Relaxed surfaces of Sr3Co8Si4 (I4/mmm)

Miller indices refer to the conventional cell with roughly a = 4.0 Å, c = 34.9 Å. A slab's termination, or an adsorbate's site, needn't be the most stable one. Unless it was free, the lattice is the bulk crystal's, which may come from another functional.

A (001) slab (16 Co, 8 Si and 6 Sr atoms, net moment 0.1 μB), relaxed in r2SCAN with the first 22 atoms held:
30
Lattice="3.9497 0 0 0 3.9497 0 0 0 47.2829" pbc="T T F"
Si 1.975 1.975 12.661
Co 1.975 0 13.843
Co 0 1.975 13.843
Si 0 0 15.108
Co 1.975 1.975 15.195
Co 1.975 0 16.543
Co 0 1.975 16.543
Co 0 0 17.89
Si 1.975 1.975 17.977
Co 1.975 0 19.242
Co 0 1.975 19.242
Si 0 0 20.425
Sr 1.975 1.975 21.898
Sr 0 0 25.385
Sr 1.975 1.975 28.873
Si 0 0 30.346
Co 1.975 0 31.528
Co 0 1.975 31.528
Si 1.975 1.975 32.793
Co 0 0 32.88
Co 1.975 0 34.228
Co 0 1.975 34.228
Sr 1.975 1.975 7.792
Sr 0 0 11.202
Co 1.975 1.975 35.578
Si 0 0 35.66
Co 1.975 0 36.925
Co 0 1.975 36.925
Si 1.975 1.975 38.137
Sr 0 0 39.506

A (103) slab (48 Co, 24 Si and 18 Sr atoms), relaxed in r2SCAN with the first 34 atoms held:
90
Lattice="3.9497 0 0 0 37.3023 0 0 0 27.2291" pbc="T T F"
Co 0 11.572 11.663
Co 1.975 30.223 11.663
Co 1.975 5.825 11.821
Co 0 24.476 11.821
Si 1.975 12.693 12.039
Si 0 31.344 12.039
Co 0 7.107 12.25
Co 1.975 25.758 12.25
Co 1.975 8.385 12.678
Co 0 27.036 12.678
Sr 1.975 2.68 12.85
Sr 0 21.331 12.85
Si 0 9.745 13.134
Si 1.975 28.396 13.134
Co 1.975 10.944 13.536
Co 0 29.595 13.536
Sr 1.975 17.397 13.615
Sr 0 36.048 13.615
Co 0 5.198 13.693
Co 1.975 23.849 13.693
Si 1.975 6.397 14.095
Si 0 25.048 14.095
Sr 0 13.462 14.379
Sr 1.975 32.114 14.379
Co 0 7.757 14.551
Co 1.975 26.408 14.551
Co 1.975 9.035 14.979
Co 0 27.686 14.979
Si 0 3.449 15.19
Si 1.975 22.1 15.19
Co 0 10.317 15.408
Co 1.975 28.968 15.408
Co 1.975 4.57 15.566
Co 0 23.222 15.566
Si 0 6.302 7.594
Si 1.975 24.953 7.594
Co 1.975 7.21 8.14
Co 0 25.861 8.14
Co 0 8.484 8.557
Co 1.975 27.135 8.557
Sr 1.975 4.18 8.941
Sr 0 22.831 8.941
Co 1.975 9.604 9.014
Co 0 28.256 9.014
Si 0 10.94 9.365
Si 1.975 29.592 9.365
Sr 0 0.195 9.809
Co 1.975 12.066 9.839
Sr 1.975 18.847 9.809
Co 0 30.717 9.839
Co 0 6.504 9.935
Co 1.975 25.156 9.935
Sr 0 14.479 10.289
Sr 1.975 33.13 10.289
Si 1.975 7.664 10.383
Si 0 26.315 10.383
Co 0 9.025 10.861
Co 1.975 27.676 10.861
Co 1.975 10.281 11.26
Co 0 28.932 11.26
Si 0 4.728 11.404
Si 1.975 23.379 11.404
Si 1.975 11.414 15.825
Si 0 30.065 15.825
Co 0 5.861 15.969
Co 1.975 24.513 15.969
Co 1.975 7.117 16.368
Co 0 25.768 16.368
Si 0 8.478 16.846
Si 1.975 27.129 16.846
Sr 1.975 1.663 16.94
Sr 0 20.314 16.94
Co 1.975 9.638 17.294
Co 0 28.289 17.294
Co 0 4.076 17.39
Sr 1.975 15.947 17.42
Co 1.975 22.727 17.39
Sr 0 34.598 17.42
Si 1.975 5.201 17.864
Si 0 23.853 17.864
Co 0 6.537 18.215
Co 1.975 25.189 18.215
Sr 0 11.962 18.289
Sr 1.975 30.613 18.289
Co 1.975 7.658 18.672
Co 0 26.309 18.672
Co 0 8.932 19.09
Co 1.975 27.583 19.09
Si 1.975 9.84 19.635
Si 0 28.491 19.635

A (101) slab (48 Co, 24 Si and 18 Sr atoms), relaxed in r2SCAN with the first 30 atoms held:
90
Lattice="3.9497 0 0 0 35.5902 0 0 0 26.4018" pbc="T T F"
Sr 1.975 3.247 11.625
Sr 0 21.042 11.625
Co 0 5.886 11.92
Co 1.975 23.681 11.92
Si 1.975 7.143 12.06
Si 0 24.938 12.06
Co 0 8.569 12.22
Co 1.975 26.364 12.22
Co 1.975 9.908 12.369
Co 0 27.703 12.369
Co 0 11.252 12.519
Co 1.975 29.047 12.519
Si 1.975 12.427 12.65
Si 0 30.222 12.65
Sr 1.975 17.357 13.201
Sr 0 35.152 13.201
Si 0 4.492 13.751
Si 1.975 22.287 13.751
Co 1.975 5.667 13.883
Co 0 23.462 13.883
Co 0 7.011 14.033
Co 1.975 24.806 14.033
Co 1.975 8.35 14.182
Co 0 26.145 14.182
Si 0 9.775 14.341
Si 1.975 27.57 14.341
Co 1.975 11.032 14.482
Co 0 28.827 14.482
Sr 0 13.672 14.777
Sr 1.975 31.467 14.777
Sr 1.975 4.197 7.407
Sr 0 21.992 7.407
Co 0 6.459 8.087
Si 1.975 7.684 8.128
Co 1.975 24.255 8.087
Si 0 25.479 8.128
Co 0 9.037 8.401
Co 1.975 26.832 8.401
Co 1.975 10.256 8.46
Si 1.975 12.656 8.539
Co 0 28.051 8.46
Si 0 30.451 8.539
Co 0 11.592 8.623
Co 1.975 29.387 8.623
Sr 0 0.349 9.064
Sr 1.975 18.145 9.064
Si 0 4.899 9.774
Si 1.975 22.694 9.774
Co 1.975 6.121 9.95
Co 0 23.916 9.95
Co 0 7.446 10.138
Co 1.975 25.242 10.138
Co 1.975 8.765 10.302
Co 0 26.56 10.302
Si 0 10.211 10.45
Si 1.975 28.006 10.45
Co 1.975 11.455 10.549
Co 0 29.25 10.549
Sr 0 14.032 10.67
Sr 1.975 31.827 10.67
Sr 1.975 2.887 15.732
Sr 0 20.682 15.732
Co 0 5.464 15.853
Co 1.975 23.259 15.853
Si 1.975 6.708 15.952
Si 0 24.503 15.952
Co 0 8.154 16.1
Co 1.975 25.949 16.1
Co 1.975 9.472 16.264
Co 0 27.267 16.264
Co 0 10.798 16.452
Co 1.975 28.593 16.452
Si 1.975 12.019 16.628
Si 0 29.814 16.628
Sr 1.975 16.569 17.338
Sr 0 34.364 17.338
Co 1.975 5.327 17.779
Co 0 23.122 17.779
Si 0 4.262 17.863
Co 0 6.662 17.941
Si 1.975 22.057 17.863
Co 1.975 24.457 17.941
Co 1.975 7.882 18.001
Co 0 25.677 18.001
Si 0 9.234 18.274
Co 1.975 10.459 18.315
Si 1.975 27.03 18.274
Co 0 28.254 18.315
Sr 0 12.721 18.995
Sr 1.975 30.517 18.995

A (104) slab (48 Co, 24 Si and 18 Sr atoms, net moment 1 μB), relaxed in r2SCAN with the first 45 atoms held:
90
Lattice="3.9497 0 0 0 38.7384 0 0 0 29.3853" pbc="T T F"
Co 0 16.176 12.187
Co 0 35.546 12.187
Co 0 11.676 12.34
Si 0 30.966 12.305
Sr 1.975 7.211 12.509
Si 1.975 17.256 12.67
Sr 0 3.222 12.89
Co 1.975 12.906 12.89
Co 1.975 32.275 12.89
Si 1.975 27.925 13.109
Sr 1.975 37.97 13.27
Co 0 33.506 13.439
Si 0 14.216 13.475
Co 0 9.636 13.592
Co 0 29.005 13.592
Co 1.975 15.371 13.99
Co 1.975 34.74 13.99
Si 1.975 10.791 14.108
Co 1.975 30.24 14.143
Sr 0 25.775 14.312
Si 0 35.82 14.473
Co 0 12.101 14.693
Sr 1.975 21.785 14.693
Co 0 31.47 14.693
Si 0 7.751 14.913
Sr 0 17.796 15.074
Co 1.975 13.331 15.242
Si 1.975 32.78 15.278
Co 1.975 8.831 15.395
Co 1.975 28.2 15.395
Co 0 14.566 15.794
Co 0 33.935 15.794
Co 0 10.065 15.946
Si 0 29.355 15.911
Sr 1.975 5.6 16.115
Si 1.975 15.645 16.276
Sr 0 1.611 16.496
Co 1.975 11.295 16.496
Co 1.975 30.665 16.496
Si 1.975 26.315 16.716
Sr 1.975 36.36 16.877
Co 0 31.895 17.045
Si 0 12.605 17.081
Co 0 8.025 17.198
Co 0 27.395 17.198
Si 0 11.337 7.629
Co 1.975 12.191 8.255
Sr 1.975 9.098 8.757
Co 0 13.412 8.798
Sr 0 5.21 9.253
Co 1.975 14.481 9.364
Si 1.975 29.891 9.43
Si 0 15.776 9.835
Co 0 11.306 9.979
Co 0 30.751 10.044
Co 1.975 16.848 10.421
Si 1.975 12.414 10.533
Sr 0 27.649 10.583
Co 1.975 31.986 10.575
Sr 1.975 23.6 11.048
Co 0 13.722 11.143
Sr 0 19.204 11.102
Co 0 33.076 11.157
Si 0 9.375 11.255
Si 1.975 34.383 11.648
Co 1.975 14.93 11.661
Co 1.975 10.452 11.778
Co 1.975 29.853 11.779
Co 1.975 13.721 17.606
Co 1.975 33.124 17.606
Si 1.975 9.19 17.735
Co 1.975 28.639 17.724
Si 0 34.212 18.128
Co 0 10.497 18.23
Co 0 29.848 18.241
Sr 1.975 19.978 18.338
Sr 0 24.369 18.284
Co 1.975 11.587 18.81
Sr 0 15.925 18.802
Si 1.975 31.157 18.85
Co 1.975 26.726 18.967
Co 0 12.824 19.342
Co 0 32.268 19.398
Si 0 27.802 19.551
Si 1.975 13.685 19.955
Co 1.975 29.097 20.022
Co 0 30.172 20.586
Sr 1.975 34.437 20.571
Co 1.975 31.392 21.13
Si 0 32.265 21.749

A (102) slab (48 Co, 24 Si and 18 Sr atoms, net moment 0.4 μB), relaxed in r2SCAN with the first 34 atoms held:
90
Lattice="3.9497 0 0 0 36.2417 0 0 0 27.3713" pbc="T T F"
Sr 1.975 2.112 11.555
Si 0 29.679 11.641
Si 1.975 21.671 11.876
Sr 0 12.995 11.962
Co 0 4.704 12.134
Co 0 22.825 12.134
Si 1.975 5.939 12.409
Co 1.975 24.145 12.428
Co 0 7.339 12.722
Co 0 25.46 12.722
Sr 0 34.52 12.722
Co 1.975 8.654 13.016
Si 1.975 26.859 13.035
Co 0 9.973 13.31
Co 0 28.094 13.31
Sr 0 19.803 13.482
Si 1.975 11.127 13.568
Si 0 3.119 13.803
Sr 1.975 30.686 13.889
Co 1.975 4.274 14.061
Co 1.975 22.395 14.061
Si 0 23.629 14.337
Co 0 5.593 14.356
Co 1.975 6.908 14.649
Sr 1.975 15.969 14.649
Co 1.975 25.029 14.649
Co 0 26.344 14.943
Si 0 8.308 14.962
Co 1.975 9.543 15.238
Co 1.975 27.664 15.238
Sr 1.975 1.251 15.409
Si 0 28.818 15.495
Si 1.975 20.81 15.731
Sr 0 12.135 15.817
Sr 1.975 3.552 7.456
Si 1.975 22.832 7.9
Co 0 23.798 8.338
Co 0 5.728 8.383
Si 1.975 6.942 8.568
Co 1.975 25.109 8.621
Sr 0 35.798 8.708
Co 0 8.264 8.983
Co 0 26.277 8.954
Co 1.975 9.48 9.19
Si 1.975 27.646 9.159
Co 0 10.798 9.53
Sr 0 20.871 9.474
Co 0 28.821 9.517
Si 1.975 11.876 9.608
Sr 1.975 31.282 9.721
Si 0 3.984 9.89
Co 1.975 5.169 10.197
Co 1.975 23.285 10.205
Co 0 6.465 10.53
Si 0 24.493 10.516
Sr 1.975 16.925 10.677
Co 1.975 7.761 10.838
Co 1.975 25.901 10.848
Si 0 9.176 11.146
Co 0 27.192 11.11
Co 1.975 10.406 11.398
Co 1.975 28.51 11.383
Co 0 3.841 15.973
Co 0 21.979 15.988
Si 1.975 5.071 16.225
Co 1.975 23.296 16.261
Co 0 6.486 16.533
Co 0 24.588 16.523
Sr 0 33.564 16.694
Co 1.975 7.782 16.841
Si 1.975 25.995 16.856
Co 0 9.078 17.174
Co 0 27.204 17.167
Si 1.975 10.262 17.481
Sr 0 19.207 17.65
Si 0 2.371 17.764
Co 1.975 3.448 17.841
Co 1.975 21.668 17.855
Sr 1.975 29.618 17.897
Co 0 4.766 18.182
Si 0 22.843 18.213
Co 1.975 5.983 18.388
Co 1.975 24.212 18.418
Sr 1.975 14.691 18.663
Si 0 7.305 18.804
Co 0 25.38 18.751
Co 1.975 8.519 18.989
Co 1.975 26.69 19.034
Si 0 27.656 19.472
Sr 0 10.695 19.915

A (116) slab (80 Co, 40 Si and 30 Sr atoms), relaxed in r2SCAN with the first 54 atoms held:
150
Lattice="5.5857 0 0 0 39.139 0 0 0 27.8072" pbc="T T F"
Si 2.793 18.674 11.78
Si 2.793 38.243 11.78
Si 0 12.674 12.027
Si 0 32.243 12.027
Co 2.793 12.752 12.065
Co 2.793 32.322 12.065
Sr 0 0.436 12.41
Sr 0 20.005 12.41
Co 1.396 17.007 12.535
Co 4.189 17.007 12.535
Co 1.396 36.577 12.535
Co 4.189 36.577 12.535
Co 1.396 10.933 12.748
Co 4.189 10.933 12.748
Co 1.396 30.502 12.748
Co 4.189 30.502 12.748
Sr 2.793 7.935 12.873
Sr 2.793 27.504 12.873
Co 0 15.188 13.218
Co 0 34.757 13.218
Si 2.793 15.266 13.256
Si 2.793 34.836 13.256
Si 0 9.266 13.503
Si 0 28.835 13.503
Sr 2.793 3.587 13.904
Co 1.396 13.372 13.904
Co 4.189 13.372 13.904
Sr 2.793 23.157 13.904
Co 1.396 32.942 13.904
Co 4.189 32.942 13.904
Si 0 17.478 14.304
Si 0 37.048 14.304
Si 2.793 11.478 14.551
Co 0 11.556 14.589
Si 2.793 31.047 14.551
Co 0 31.126 14.589
Sr 2.793 18.809 14.934
Sr 2.793 38.379 14.934
Co 1.396 15.811 15.059
Co 4.189 15.811 15.059
Co 1.396 35.381 15.059
Co 4.189 35.381 15.059
Co 1.396 9.737 15.272
Co 4.189 9.737 15.272
Co 1.396 29.306 15.272
Co 4.189 29.306 15.272
Sr 0 6.739 15.397
Sr 0 26.308 15.397
Co 2.793 13.992 15.742
Co 2.793 33.561 15.742
Si 0 14.07 15.78
Si 0 33.64 15.78
Si 2.793 8.07 16.027
Si 2.793 27.64 16.027
Sr 2.793 10.697 7.685
Sr 2.793 30.266 7.685
Co 1.515 13.577 7.819
Co 4.071 13.577 7.819
Co 1.515 33.147 7.819
Co 4.071 33.147 7.819
Co 0 17.68 8.16
Co 0 37.249 8.16
Si 0 11.836 8.325
Si 0 31.405 8.325
Si 2.793 17.484 8.356
Si 2.793 37.053 8.356
Sr 2.793 6.382 8.625
Sr 2.793 25.952 8.625
Co 1.308 15.774 8.88
Co 4.278 15.774 8.88
Co 1.308 35.344 8.88
Co 4.278 35.344 8.88
Si 0 0.256 9.298
Si 0 19.825 9.298
Sr 2.793 1.436 9.399
Sr 2.793 21.005 9.399
Co 0 13.961 9.547
Co 0 33.53 9.547
Si 2.793 13.939 9.656
Si 2.793 33.508 9.656
Co 1.395 18.204 10.032
Co 4.191 18.204 10.032
Co 1.395 37.774 10.032
Co 4.191 37.774 10.032
Co 1.383 12.139 10.218
Co 4.203 12.139 10.218
Co 1.383 31.709 10.218
Co 4.203 31.709 10.218
Sr 0 9.241 10.291
Sr 0 28.811 10.291
Co 2.793 16.365 10.666
Co 2.793 35.934 10.666
Si 0 16.459 10.761
Si 0 36.029 10.761
Si 2.793 10.479 10.949
Si 2.793 30.049 10.949
Sr 0 4.582 11.08
Sr 0 24.151 11.08
Co 1.385 14.576 11.426
Co 4.201 14.576 11.426
Co 1.385 34.146 11.426
Co 4.201 34.146 11.426
Co 1.385 12.168 16.381
Co 4.201 12.168 16.381
Co 1.385 31.737 16.381
Co 4.201 31.737 16.381
Sr 0 2.593 16.727
Sr 0 22.162 16.727
Si 2.793 16.265 16.858
Si 2.793 35.834 16.858
Si 0 10.285 17.046
Si 0 29.854 17.046
Co 2.793 10.379 17.142
Co 2.793 29.949 17.142
Sr 0 17.503 17.517
Sr 0 37.072 17.517
Co 1.383 14.605 17.589
Co 4.203 14.605 17.589
Co 1.383 34.174 17.589
Co 4.203 34.174 17.589
Co 1.395 8.54 17.775
Co 4.191 8.54 17.775
Co 1.395 28.109 17.775
Co 4.191 28.109 17.775
Si 2.793 12.805 18.151
Si 2.793 32.375 18.151
Co 0 12.783 18.26
Co 0 32.353 18.26
Sr 2.793 5.739 18.408
Sr 2.793 25.308 18.408
Si 0 6.919 18.509
Si 0 26.488 18.509
Co 1.308 10.97 18.927
Co 4.278 10.97 18.927
Co 1.308 30.539 18.927
Co 4.278 30.539 18.927
Sr 2.793 0.792 19.182
Sr 2.793 20.362 19.182
Si 2.793 9.26 19.451
Si 0 14.908 19.483
Si 2.793 28.83 19.451
Si 0 34.478 19.483
Co 0 9.064 19.648
Co 0 28.634 19.648
Co 1.515 13.167 19.988
Co 4.071 13.167 19.988
Co 1.515 32.736 19.988
Co 4.071 32.736 19.988
Sr 2.793 16.047 20.122
Sr 2.793 35.617 20.122

A (100) slab (48 Co, 24 Si and 18 Sr atoms, net moment 0.3 μB), relaxed in r2SCAN with the first 30 atoms held:
90
Lattice="3.9497 0 0 0 35.3704 0 0 0 25.2742" pbc="T T F"
Sr 1.975 3.487 11.65
Co 0 6.143 11.65
Si 1.975 7.408 11.65
Co 0 8.843 11.65
Co 1.975 10.19 11.65
Co 0 11.542 11.65
Si 1.975 12.725 11.65
Sr 1.975 17.685 11.65
Si 1.975 22.646 11.65
Co 0 23.828 11.65
Co 1.975 25.18 11.65
Co 0 26.528 11.65
Si 1.975 27.962 11.65
Co 0 29.227 11.65
Sr 1.975 31.883 11.65
Sr 0 0 13.625
Si 0 4.961 13.625
Co 1.975 6.143 13.625
Co 0 7.495 13.625
Co 1.975 8.843 13.625
Si 0 10.277 13.625
Co 1.975 11.542 13.625
Sr 0 14.198 13.625
Sr 0 21.173 13.625
Co 1.975 23.828 13.625
Si 0 25.093 13.625
Co 1.975 26.528 13.625
Co 0 27.875 13.625
Co 1.975 29.227 13.625
Si 0 30.41 13.625
Sr 1.975 3.917 7.399
Sr 1.975 31.451 7.401
Si 1.975 12.509 7.548
Si 1.975 22.868 7.548
Sr 1.975 17.65 7.556
Si 1.975 7.502 7.684
Co 1.975 10.101 7.731
Co 0 11.443 7.741
Co 0 23.921 7.741
Co 1.975 25.269 7.725
Si 1.975 27.868 7.683
Co 0 6.277 7.778
Co 0 8.878 7.804
Co 0 26.488 7.803
Co 0 29.093 7.779
Sr 0 0.008 9.416
Sr 0 14.097 9.504
Sr 0 21.269 9.52
Si 0 4.915 9.634
Si 0 30.455 9.636
Co 1.975 6.16 9.668
Co 0 7.495 9.702
Co 1.975 8.821 9.724
Si 0 10.278 9.71
Co 1.975 11.519 9.67
Co 1.975 23.85 9.67
Si 0 25.091 9.709
Co 1.975 26.546 9.722
Co 0 27.873 9.702
Co 1.975 29.209 9.667
Co 0 6.166 15.604
Si 1.975 7.408 15.565
Co 0 8.864 15.55
Co 1.975 10.19 15.573
Co 0 11.525 15.606
Si 1.975 12.771 15.64
Si 1.975 22.601 15.638
Co 0 23.847 15.607
Co 1.975 25.182 15.572
Co 0 26.509 15.552
Si 1.975 27.964 15.565
Co 0 29.206 15.605
Sr 1.975 3.589 15.77
Sr 1.975 31.787 15.754
Sr 1.975 17.677 15.858
Co 1.975 6.243 17.533
Co 0 7.584 17.544
Co 1.975 8.807 17.471
Co 1.975 11.408 17.496
Co 1.975 23.963 17.495
Co 1.975 26.567 17.471
Co 0 27.787 17.549
Co 1.975 29.135 17.533
Si 0 10.183 17.59
Si 0 25.188 17.591
Sr 0 0.035 17.718
Si 0 5.176 17.727
Si 0 30.187 17.727
Sr 0 13.768 17.876
Sr 0 21.604 17.873

A (114) slab (64 Co, 32 Si and 24 Sr atoms, net moment 0.6 μB), relaxed in r2SCAN with the first 48 atoms held:
120
Lattice="5.5857 0 0 0 37.0926 0 0 0 27.6787" pbc="T T F"
Co 1.396 11.427 11.989
Co 4.189 11.427 11.989
Co 1.396 29.973 11.989
Co 4.189 29.973 11.989
Co 0 7.147 12.102
Si 2.793 7.064 12.076
Si 0 25.611 12.076
Co 2.793 25.694 12.102
Sr 0 17.705 12.508
Sr 2.793 36.251 12.508
Co 2.793 9.717 12.914
Si 0 9.8 12.94
Co 0 28.263 12.914
Si 2.793 28.346 12.94
Co 1.396 5.437 13.026
Co 4.189 5.437 13.026
Co 1.396 23.984 13.026
Co 4.189 23.984 13.026
Sr 0 2.484 13.558
Sr 2.793 21.031 13.558
Si 2.793 12.134 13.677
Si 0 30.68 13.677
Co 1.396 8.011 13.839
Co 4.189 8.011 13.839
Co 1.396 26.558 13.839
Co 4.189 26.558 13.839
Si 2.793 3.889 14.002
Si 0 22.435 14.002
Sr 0 13.538 14.121
Sr 2.793 32.085 14.121
Si 0 6.223 14.739
Co 1.396 10.585 14.652
Co 4.189 10.585 14.652
Si 2.793 24.769 14.739
Co 1.396 29.132 14.652
Co 4.189 29.132 14.652
Co 2.793 6.306 14.765
Co 0 24.852 14.765
Sr 2.793 16.864 15.171
Sr 0 35.41 15.171
Co 0 8.876 15.577
Si 2.793 8.959 15.603
Co 2.793 27.422 15.577
Si 0 27.505 15.603
Co 1.396 4.596 15.69
Co 4.189 4.596 15.69
Co 1.396 23.143 15.69
Co 4.189 23.143 15.69
Co 1.538 26.018 7.676
Co 4.047 26.018 7.676
Sr 0 5.061 7.947
Sr 2.793 23.176 7.973
Si 0 24.455 8.545
Co 1.394 28.304 8.506
Co 4.191 28.304 8.506
Si 2.793 6.017 8.598
Co 1.251 30.631 9.211
Co 4.334 30.631 9.211
Co 2.793 8.309 9.336
Co 0 26.663 9.43
Si 2.793 26.549 9.538
Si 0 8.073 9.605
Sr 0 0.482 9.665
Sr 2.793 18.999 9.666
Co 0 10.491 10.084
Co 2.793 29.069 10.217
Co 1.42 6.421 10.323
Co 4.166 6.421 10.323
Co 1.393 24.879 10.341
Co 4.193 24.879 10.341
Si 2.793 10.51 10.437
Si 0 29.081 10.379
Sr 2.793 3.555 10.758
Sr 0 22.029 10.812
Si 2.793 31.391 10.826
Si 0 12.775 10.883
Sr 2.793 14.108 11.03
Sr 0 32.856 11.148
Si 0 4.844 11.241
Co 1.4 27.39 11.246
Co 4.186 27.39 11.246
Co 1.392 8.855 11.278
Co 4.193 8.855 11.278
Si 2.793 23.305 11.281
Co 1.393 7.18 16.434
Co 4.193 7.18 16.434
Si 0 11.26 16.397
Co 1.401 25.713 16.401
Co 4.184 25.713 16.401
Si 2.793 29.725 16.437
Sr 2.793 1.713 16.531
Sr 0 20.466 16.681
Si 2.793 21.776 16.769
Si 0 3.177 16.852
Sr 2.793 12.547 16.87
Sr 0 31.013 16.922
Si 0 24.06 17.243
Si 2.793 5.489 17.3
Co 1.401 9.69 17.338
Co 4.185 9.69 17.338
Co 1.373 28.148 17.356
Co 4.212 28.148 17.356
Co 0 5.499 17.461
Co 2.793 24.065 17.595
Sr 0 15.624 18.016
Sr 2.793 34.087 18.012
Si 0 8.021 18.142
Si 2.793 26.494 18.071
Co 2.793 7.906 18.251
Co 0 26.262 18.342
Co 1.541 3.939 18.468
Co 4.045 3.939 18.468
Si 2.793 10.118 19.132
Si 0 28.556 19.08
Co 1.397 6.267 19.173
Co 4.189 6.267 19.173
Sr 0 11.394 19.705
Sr 2.793 29.506 19.733
Co 1.256 8.555 20.003
Co 4.33 8.555 20.003

A (113) slab (64 Co, 32 Si and 24 Sr atoms, net moment 0.2 μB), relaxed in r2SCAN with the first 49 atoms held:
120
Lattice="5.5857 0 0 2.7929 36.3492 0 0 0 27.3805" pbc="T T F"
Sr 2.793 14.459 11.528
Co 1.396 8.926 11.652
Co 4.189 8.926 11.652
Sr 2.793 3.394 11.776
Co 5.586 28.412 11.963
Si 2.793 28.497 11.983
Si 5.586 4.827 12.116
Co 1.396 11.553 12.274
Co 4.189 11.553 12.274
Sr 5.586 17.853 12.331
Co 4.189 24.152 12.389
Co 6.982 24.152 12.389
Si 5.586 30.878 12.547
Si 2.793 7.209 12.68
Co 5.586 7.293 12.7
Sr 2.793 32.312 12.886
Co 4.189 26.779 13.011
Co 6.982 26.779 13.011
Sr 2.793 21.246 13.135
Co 2.793 9.916 13.321
Si 5.586 10 13.341
Si 5.586 22.68 13.475
Co 4.189 29.406 13.633
Co 6.982 29.406 13.633
Co 1.396 5.656 13.747
Co 4.189 5.656 13.747
Sr 5.586 35.705 13.69
Si 2.793 12.382 13.906
Si 2.793 25.061 14.039
Co 5.586 25.146 14.059
Sr 5.586 13.815 14.245
Co 1.396 8.283 14.37
Co 4.189 8.283 14.37
Sr 5.586 2.75 14.494
Co 2.793 27.768 14.68
Si 5.586 27.853 14.7
Si 2.793 4.183 14.834
Co 1.396 10.909 14.992
Co 4.189 10.909 14.992
Sr 2.793 17.209 15.049
Co 4.189 23.509 15.106
Co 6.982 23.509 15.106
Si 2.793 30.235 15.264
Co 2.793 6.65 15.418
Si 5.586 6.565 15.398
Sr 5.586 31.668 15.604
Co 4.189 26.135 15.728
Co 6.982 26.135 15.728
Sr 5.586 20.603 15.853
Sr 2.793 23.361 7.386
Sr 2.793 1.199 7.917
Si 5.586 24.387 7.969
Co 1.287 7.103 8.371
Co 4.299 7.102 8.371
Co 5.583 26.724 8.52
Si 2.794 26.507 8.806
Sr 5.586 4.26 8.94
Co 1.449 9.578 9.052
Co 4.137 9.576 9.052
Co 2.796 28.978 9.077
Si 2.793 5.542 9.282
Sr 2.793 19.032 9.323
Si 5.584 29.008 9.439
Co 1.566 12.092 9.592
Co 4.019 12.09 9.589
Co 4.21 24.922 9.658
Co 6.961 24.923 9.657
Si 2.793 31.328 9.739
Sr 5.586 32.628 9.741
Co 2.793 7.924 9.912
Si 5.586 7.9 10.05
Sr 5.586 22.091 10.278
Co 4.18 27.424 10.402
Co 6.992 27.425 10.4
Co 5.586 10.593 10.519
Si 2.793 10.542 10.737
Si 2.792 23.394 10.664
Sr 2.793 36.282 10.69
Co 4.174 30.032 10.916
Co 6.997 30.031 10.915
Co 1.415 6.287 11.036
Co 4.171 6.287 11.036
Si 5.585 13.029 11.11
Si 5.586 25.729 11.353
Co 2.792 25.784 11.383
Si 2.793 9.332 16.025
Co 5.586 9.278 15.996
Si 2.793 22.056 16.303
Co 4.189 28.761 16.347
Co 6.982 28.761 16.347
Co 1.381 5.032 16.466
Co 4.205 5.032 16.465
Si 5.586 11.667 16.717
Si 5.586 24.497 16.669
Sr 2.793 35.053 16.76
Co 2.793 24.476 16.874
Co 1.387 7.638 16.979
Co 4.199 7.639 16.977
Sr 2.793 12.973 17.098
Si 2.793 27.159 17.311
Co 5.586 27.11 17.409
Sr 2.793 2.468 17.611
Si 5.586 3.738 17.646
Co 1.419 10.139 17.722
Co 4.167 10.14 17.721
Co 4.317 23 17.809
Co 6.855 22.999 17.808
Si 2.794 6.057 17.941
Sr 5.586 16.033 18.056
Si 5.586 29.365 18.094
Co 5.583 6.085 18.305
Co 4.26 25.502 18.38
Co 6.911 25.502 18.38
Sr 2.793 30.68 18.53
Si 5.585 8.557 18.573
Co 2.795 8.337 18.86
Co 4.054 27.86 19.109
Co 7.117 27.86 19.109
Si 2.793 10.674 19.41
Sr 5.586 11.7 19.994
